Relaxed crystal structures

La4SnO4Cl2 (I4/mmm), relaxed in r2SCAN+rVV10:
{"group": "I4/mmm", "cell": {"a": 4.049, "c": 28.637}, "sites": [["La", "4e", 0, 0, 0.4148], ["La", "4e", 0, 0, 0.1709], ["Sn", "2a", 0, 0, 0], ["O", "8g", 0, 0.5, 0.1278], ["Cl", "4e", 0, 0, 0.2821]]}

La2SnO2Cl (P4/nmm), relaxed in r2SCAN+rVV10:
{"group": "P4/nmm", "origin": 2, "cell": {"a": 4.079, "c": 15.323}, "sites": [["La", "2c", 0.25, 0.25, 0.8052], ["La", "2c", 0.25, 0.25, 0.3533], ["Sn", "2c", 0.25, 0.25, 0.0402], ["O", "4f", 0.75, 0.25, 0.2735], ["Cl", "2c", 0.25, 0.25, 0.5595]]}

LaC3O (P-3m1), relaxed in r2SCAN+rVV10:
{"group": "P-3m1", "cell": {"a": 4.272, "c": 7.936}, "sites": [["La", "2d", "1/3", "2/3", 0.3178], ["O", "2d", "1/3", "2/3", 0.6121], ["C", "6g", 0.3338, 0, 0]]}

La7C36O6 (P-31m), relaxed in r2SCAN+rVV10:
{"group": "P-31m", "cell": {"a": 7.408, "c": 12.488}, "sites": [["La", "1a", 0, 0, 0], ["La", "6k", 0.3284, 0, 0.3852], ["O", "6k", 0.342, 0, 0.5722], ["C", "12l", 0.2239, 0.1121, 0.1846], ["C", "12l", 0.5555, 0.1115, 0.1793], ["C", "12l", 0.2228, 0.4455, 0.1787]]}

La9C48O8 (P-3m1), relaxed in r2SCAN+rVV10:
{"group": "P-3m1", "cell": {"a": 8.548, "c": 12.403}, "sites": [["La", "1a", 0, 0, 0], ["La", "6i", 0.1679, 0.8321, 0.3844], ["La", "2d", "1/3", "2/3", 0.6182], ["O", "6i", 0.1669, 0.8331, 0.5724], ["O", "2d", "1/3", "2/3", 0.4286], ["C", "12j", 0.168, 0.0001, 0.185], ["C", "12j", 0.3341, 0, 0.1771], ["C", "12j", 0.1667, 0.5002, 0.1762], ["C", "12j", 0.5003, 0.1668, 0.1753]]}

La9C48O8 (P-3m1), relaxed in r2SCAN:
{"group": "P-3m1", "cell": {"a": 8.556, "c": 12.577}, "sites": [["La", "1a", 0, 0, 0], ["La", "6i", 0.1674, 0.8326, 0.385], ["La", "2d", "1/3", "2/3", 0.6167], ["O", "6i", 0.1663, 0.8337, 0.571], ["O", "2d", "1/3", "2/3", 0.4299], ["C", "12j", 0.1679, 0.0001, 0.1855], ["C", "12j", 0.3343, 0, 0.1805], ["C", "12j", 0.1667, 0.5002, 0.1805], ["C", "12j", 0.5003, 0.1669, 0.1799]]}

La9C48O8 (R-3m), relaxed in r2SCAN+rVV10:
{"group": "R-3m", "cell": {"a": 8.546, "c": 36.938}, "sites": [["La", "3a", 0, 0, 0], ["La", "6c", 0, 0, 0.1288], ["La", "18h", 0.4991, 0.5009, 0.1274], ["O", "6c", 0, 0, 0.1917], ["O", "18h", 0.4971, 0.5029, 0.1908], ["C", "36i", 0.1681, -0.0002, 0.0619], ["C", "36i", 0.3343, -0.0001, 0.0581], ["C", "36i", 0.1665, 0.5003, 0.0573], ["C", "36i", 0.5004, 0.1667, 0.0572]]}

La9C48O8 (P-3m1), relaxed in r2SCAN+rVV10:
{"group": "P-3m1", "cell": {"a": 8.552, "c": 11.315}, "sites": [["La", "1b", 0, 0, 0.5], ["La", "6i", 0.178, 0.822, 0.3633], ["La", "2d", "1/3", "2/3", 0.6275], ["O", "6i", 0.1655, 0.8345, 0.5779], ["O", "2d", "1/3", "2/3", 0.4177], ["C", "12j", 0.1667, 0, 0.1395], ["C", "12j", 0.3331, 0, 0.1388], ["C", "12j", 0.1665, 0.4998, 0.1357], ["C", "12j", 0.5001, 0.1669, 0.141]]}
